Relaxed structures from a DFT study of the fcc Rh(111) / fcc Ir(111) junction

They can include metastable forms and reference structures, such as a clean host or a free molecule. Learned potentials proposed many of the starting structures, and made any amorphous part.

The stack (Ir20Rh20), relaxed in r2SCAN under constraints:
40
Lattice="5.4064 0 0 -2.7032 4.6821 0 0 0 33" pbc="T T F"
Rh 0 1.561 6.5
Rh 2.703 1.561 6.5
Rh -1.352 3.902 6.5
Rh 1.352 3.902 6.5
Rh 1.352 0.78 8.687
Rh 4.055 0.78 8.687
Rh 0 3.121 8.687
Rh 2.703 3.121 8.687
Rh 0.002 0 10.843
Rh 2.705 0 10.843
Rh -1.35 2.341 10.843
Rh 1.353 2.341 10.843
Rh 0.003 1.562 13.048
Rh 2.706 1.562 13.048
Rh -1.349 3.903 13.048
Rh 1.354 3.903 13.048
Rh -0.001 0.001 15.252
Rh 2.703 0.001 15.252
Rh -1.352 2.342 15.252
Rh 1.351 2.342 15.252
Ir 1.352 0.782 17.449
Ir 4.055 0.782 17.449
Ir 0 3.123 17.449
Ir 2.704 3.123 17.449
Ir 0.002 1.564 19.671
Ir 2.705 1.564 19.671
Ir -1.35 3.905 19.671
Ir 1.353 3.905 19.671
Ir 0 0.003 21.907
Ir 2.704 0.003 21.907
Ir -1.351 2.344 21.907
Ir 1.352 2.344 21.907
Ir 1.351 0.784 24.114
Ir 4.055 0.784 24.114
Ir 0 3.125 24.114
Ir 2.703 3.125 24.114
Ir 0 1.564 26.341
Ir 2.703 1.564 26.341
Ir -1.352 3.905 26.341
Ir 1.351 3.905 26.341

The stack (Ir20Rh20), relaxed in r2SCAN under constraints:
40
Lattice="5.4064 0 0 -2.7032 4.6821 0 0 0 33" pbc="T T F"
Rh 0 1.561 6.5
Rh 2.703 1.561 6.5
Rh -1.352 3.902 6.5
Rh 1.352 3.902 6.5
Rh 1.352 0.78 8.687
Rh 4.055 0.78 8.687
Rh 0 3.121 8.687
Rh 2.703 3.121 8.687
Rh 0.005 0.001 10.849
Rh 2.708 0.001 10.849
Rh -1.347 2.342 10.849
Rh 1.356 2.342 10.849
Rh 0.002 1.561 13.05
Rh 2.705 1.561 13.05
Rh -1.35 3.902 13.05
Rh 1.353 3.902 13.05
Rh 1.354 0.78 15.247
Rh 4.057 0.78 15.247
Rh 0.003 3.121 15.247
Rh 2.706 3.121 15.247
Ir 0.003 0.001 17.453
Ir 2.706 0.001 17.453
Ir -1.349 2.342 17.453
Ir 1.355 2.342 17.453
Ir 0.001 1.561 19.673
Ir 2.704 1.561 19.673
Ir -1.35 3.902 19.673
Ir 1.353 3.902 19.673
Ir 1.354 0.78 21.908
Ir 4.057 0.78 21.908
Ir 0.002 3.121 21.908
Ir 2.705 3.121 21.908
Ir -1.349 2.34 24.114
Ir 1.355 2.34 24.114
Ir -2.7 4.681 24.114
Ir 0.003 4.681 24.114
Ir 0.003 1.56 26.341
Ir 2.706 1.56 26.341
Ir -1.349 3.901 26.341
Ir 1.355 3.901 26.341

The stack (Ir20Rh20), relaxed in r2SCAN under constraints:
40
Lattice="5.4064 0 0 -2.7032 4.6821 0 0 0 33" pbc="T T F"
Rh 0 1.561 6.5
Rh 2.703 1.561 6.5
Rh -1.352 3.902 6.5
Rh 1.352 3.902 6.5
Rh 1.352 0.78 8.687
Rh 4.055 0.78 8.687
Rh 0 3.121 8.687
Rh 2.703 3.121 8.687
Rh 0.001 0.002 10.852
Rh 2.704 0.002 10.852
Rh -1.35 2.343 10.852
Rh 1.353 2.343 10.852
Rh 0 1.561 13.042
Rh 2.704 1.561 13.042
Rh -1.351 3.902 13.042
Rh 1.352 3.902 13.042
Rh 1.353 0.78 15.249
Rh 4.056 0.78 15.249
Rh 0.002 3.122 15.249
Rh 2.705 3.122 15.249
Ir 0.001 1.562 17.459
Ir 2.704 1.562 17.459
Ir -1.351 3.903 17.459
Ir 1.352 3.903 17.459
Ir 0.003 0.004 19.674
Ir 2.706 0.004 19.674
Ir -1.349 2.345 19.674
Ir 1.354 2.345 19.674
Ir 1.354 0.784 21.911
Ir 4.057 0.784 21.911
Ir 0.002 3.125 21.911
Ir 2.705 3.125 21.911
Ir 0.001 1.565 24.118
Ir 2.704 1.565 24.118
Ir -1.35 3.906 24.118
Ir 1.353 3.906 24.118
Ir 0.001 0.004 26.345
Ir 2.704 0.004 26.345
Ir -1.35 2.345 26.345
Ir 1.353 2.345 26.345

The stack (Ir20Rh20), relaxed in r2SCAN under constraints:
40
Lattice="5.4064 0 0 -2.7032 4.6821 0 0 0 33" pbc="T T F"
Rh 0 1.561 6.5
Rh 2.703 1.561 6.5
Rh -1.352 3.902 6.5
Rh 1.352 3.902 6.5
Rh 1.352 0.78 8.687
Rh 4.055 0.78 8.687
Rh 0 3.121 8.687
Rh 2.703 3.121 8.687
Rh 0.002 0 10.843
Rh 2.705 0 10.843
Rh -1.35 2.341 10.843
Rh 1.353 2.341 10.843
Rh 0.002 1.561 13.05
Rh 2.705 1.561 13.05
Rh -1.349 3.902 13.05
Rh 1.354 3.902 13.05
Rh 0 0.002 15.244
Rh 2.703 0.002 15.244
Rh -1.351 2.343 15.244
Rh 1.352 2.343 15.244
Ir 1.352 0.783 17.45
Ir 4.055 0.783 17.45
Ir 0 3.124 17.45
Ir 2.704 3.124 17.45
Ir -0.001 0.001 19.678
Ir 2.703 0.001 19.678
Ir -1.352 2.342 19.678
Ir 1.351 2.342 19.678
Ir 0 1.561 21.907
Ir 2.703 1.561 21.907
Ir -1.352 3.902 21.907
Ir 1.352 3.902 21.907
Ir 1.351 0.78 24.116
Ir 4.054 0.78 24.116
Ir 0 3.121 24.116
Ir 2.703 3.121 24.116
Ir 0 0 26.342
Ir 2.703 0 26.342
Ir -1.352 2.341 26.342
Ir 1.351 2.341 26.342

The stack (Ir20Rh20), relaxed in r2SCAN under constraints:
40
Lattice="5.4064 0 0 -2.7032 4.6821 0 0 0 33" pbc="T T F"
Rh 0 1.561 6.5
Rh 2.703 1.561 6.5
Rh -1.352 3.902 6.5
Rh 1.352 3.902 6.5
Rh 1.352 0.78 8.687
Rh 4.055 0.78 8.687
Rh 0 3.121 8.687
Rh 2.703 3.121 8.687
Rh -1.35 2.34 10.843
Rh 1.353 2.34 10.843
Rh -2.702 4.681 10.843
Rh 0.001 4.681 10.843
Rh 0.003 1.562 13.048
Rh 2.706 1.562 13.048
Rh -1.349 3.903 13.048
Rh 1.354 3.903 13.048
Rh 0.001 0.002 15.254
Rh 2.704 0.002 15.254
Rh -1.35 2.343 15.254
Rh 1.353 2.343 15.254
Ir 1.354 0.783 17.439
Ir 4.057 0.783 17.439
Ir 0.002 3.124 17.439
Ir 2.706 3.124 17.439
Ir 0.002 1.565 19.674
Ir 2.705 1.565 19.674
Ir -1.349 3.906 19.674
Ir 1.354 3.906 19.674
Ir 1.356 0.785 21.918
Ir 4.059 0.785 21.918
Ir 0.005 3.126 21.918
Ir 2.708 3.126 21.918
Ir 0.004 0.004 24.115
Ir 2.707 0.004 24.115
Ir -1.347 2.345 24.115
Ir 1.356 2.345 24.115
Ir 0.004 1.564 26.342
Ir 2.707 1.564 26.342
Ir -1.347 3.905 26.342
Ir 1.356 3.905 26.342

The stack (Ir20Rh20), relaxed in r2SCAN under constraints:
40
Lattice="5.4064 0 0 -2.7032 4.6821 0 0 0 33" pbc="T T F"
Rh 0 1.561 6.5
Rh 2.703 1.561 6.5
Rh -1.352 3.902 6.5
Rh 1.352 3.902 6.5
Rh 1.352 0.78 8.687
Rh 4.055 0.78 8.687
Rh 0 3.121 8.687
Rh 2.703 3.121 8.687
Rh 0.004 0 10.85
Rh 2.707 0 10.85
Rh -1.348 2.341 10.85
Rh 1.355 2.341 10.85
Rh 0.001 1.562 13.05
Rh 2.705 1.562 13.05
Rh -1.35 3.903 13.05
Rh 1.353 3.903 13.05
Rh 1.354 0.781 15.251
Rh 4.057 0.781 15.251
Rh 0.002 3.122 15.251
Rh 2.706 3.122 15.251
Ir 0.002 0.002 17.444
Ir 2.705 0.002 17.444
Ir -1.35 2.343 17.444
Ir 1.353 2.343 17.444
Ir 0.003 1.562 19.677
Ir 2.706 1.562 19.677
Ir -1.349 3.903 19.677
Ir 1.354 3.903 19.677
Ir 0.001 0.002 21.921
Ir 2.704 0.002 21.921
Ir -1.351 2.343 21.921
Ir 1.352 2.343 21.921
Ir 1.352 0.783 24.118
Ir 4.055 0.783 24.118
Ir 0.001 3.124 24.118
Ir 2.704 3.124 24.118
Ir 0.001 1.563 26.344
Ir 2.704 1.563 26.344
Ir -1.351 3.904 26.344
Ir 1.352 3.904 26.344

One of the parted halves (Rh20), relaxed in r2SCAN with the first 8 atoms held:
20
Lattice="5.4064 0 0 -2.7032 4.6821 0 0 0 33" pbc="T T F"
Rh 0 1.561 6.5
Rh 2.703 1.561 6.5
Rh -1.352 3.902 6.5
Rh 1.352 3.902 6.5
Rh 1.352 0.78 8.687
Rh 4.055 0.78 8.687
Rh 0 3.121 8.687
Rh 2.703 3.121 8.687
Rh 0.002 0.004 10.865
Rh 2.705 0.004 10.865
Rh -1.35 2.345 10.865
Rh 1.353 2.345 10.865
Rh 0.003 1.568 13.049
Rh 2.707 1.568 13.049
Rh -1.348 3.909 13.049
Rh 1.355 3.909 13.049
Rh 1.352 0.784 15.192
Rh 4.056 0.784 15.192
Rh 0.001 3.126 15.192
Rh 2.704 3.126 15.192

One of the parted halves (Ir20), relaxed in r2SCAN with the first 8 atoms held:
20
Lattice="5.4064 0 0 -2.7032 4.6821 0 0 0 33" pbc="T T F"
Ir -1.349 2.34 24.114
Ir 1.355 2.34 24.114
Ir -2.7 4.681 24.114
Ir 0.003 4.681 24.114
Ir 0.003 1.56 26.341
Ir 2.706 1.56 26.341
Ir -1.349 3.901 26.341
Ir 1.355 3.901 26.341
Ir -0.001 0.012 17.494
Ir 2.702 0.011 17.495
Ir -1.353 2.353 17.495
Ir 1.351 2.353 17.495
Ir -0.004 1.568 19.674
Ir 2.699 1.568 19.675
Ir -1.355 3.909 19.675
Ir 1.349 3.909 19.675
Ir 1.351 0.784 21.899
Ir 4.054 0.784 21.899
Ir 0 3.125 21.899
Ir 2.703 3.125 21.899
